Relaxed structures: ZnSe/Zn0.75Mg0.25Se on GaAs(001)

Each layer is strained to the substrate's lattice, and an alloy is one quasirandom cell.

A superlattice of the two layers (Mg5Se48Zn43), relaxed in r2SCAN:
96
Lattice="7.9917 0 0 0 7.9917 0 0 0 34.343" pbc="T T T"
Zn 3.998 0.005 0.664
Zn 7.986 0.003 0.68
Zn 3.997 3.99 0.655
Zn 7.986 3.99 0.655
Se 2.001 0.001 2.082
Se 5.987 0.002 2.09
Se 1.996 3.992 2.07
Se 5.99 3.992 2.077
Zn 1.995 2 3.497
Zn 5.987 2 3.503
Zn 1.995 5.989 3.493
Zn 5.986 5.989 3.498
Se 3.99 1.998 4.914
Se 7.988 1.997 4.912
Se 3.989 5.991 4.911
Se 7.988 5.991 4.908
Zn 3.99 3.995 6.326
Zn 7.987 3.995 6.326
Zn 3.99 7.989 6.326
Zn 7.987 7.989 6.325
Se 1.993 3.995 7.74
Se 5.988 3.995 7.739
Se 1.993 7.99 7.743
Se 5.988 7.99 7.742
Zn 1.993 1.998 9.157
Zn 5.985 1.998 9.156
Zn 1.993 5.99 9.157
Zn 5.985 5.99 9.157
Se 3.99 1.999 10.574
Se 7.985 2.003 10.567
Se 3.99 5.99 10.574
Se 7.985 5.986 10.566
Zn 3.991 3.995 11.995
Zn 7.987 3.995 11.992
Zn 3.991 7.991 11.986
Zn 7.988 7.99 11.967
Se 1.983 -0.001 13.385
Se 1.992 3.995 13.413
Se 5.991 3.995 13.411
Se 6.001 7.991 13.383
Zn 1.983 1.982 14.814
Zn 6.005 1.982 14.811
Zn 1.984 6.009 14.812
Zn 6.003 6.009 14.81
Se 3.996 1.942 16.205
Se 7.989 2.002 16.247
Se 3.995 6.043 16.209
Se 7.989 5.995 16.248
Zn 7.987 0.003 17.664
Zn 0.003 3.999 17.675
Mg 4.004 3.99 17.694
Zn 3.994 7.988 17.682
Se 1.983 0.01 19.095
Se 6.007 0.005 19.106
Se 1.936 3.991 19.153
Se 6.067 3.993 19.165
Zn 1.967 6.013 20.524
Zn 6.033 6.011 20.546
Zn 1.962 1.985 20.554
Zn 6.035 1.983 20.561
Se 3.995 1.998 21.913
Se 3.989 5.998 21.886
Se 0.008 1.992 22.043
Se 0.019 6.002 22.011
Mg 3.985 4.011 23.446
Mg 3.987 7.98 23.445
Zn 0.024 4.015 23.463
Zn 0.023 7.975 23.459
Se 6.049 4.053 24.921
Se 6.055 7.946 24.907
Se 1.945 0.003 24.968
Se 1.951 3.994 24.985
Zn 1.962 1.985 26.414
Mg 6.041 1.994 26.398
Zn 1.964 6.008 26.4
Zn 6.034 6.012 26.391
Se 3.952 1.945 27.828
Se 4.001 6.04 27.771
Se 0.056 2.004 27.94
Se 0.003 5.993 27.874
Zn 0.024 4.017 29.336
Mg 3.989 4.005 29.293
Zn 0.017 7.975 29.32
Zn 3.98 7.971 29.279
Se 2.009 7.976 30.744
Se 5.985 7.985 30.713
Se 1.963 4.008 30.807
Se 6.043 4.001 30.776
Zn 1.99 1.979 32.174
Zn 6.003 1.979 32.158
Zn 1.991 6.01 32.203
Zn 6.003 6.011 32.172
Se 4.001 1.993 33.577
Se 7.988 1.982 33.593
Se 4.004 5.998 33.593
Se 7.984 6.007 33.608
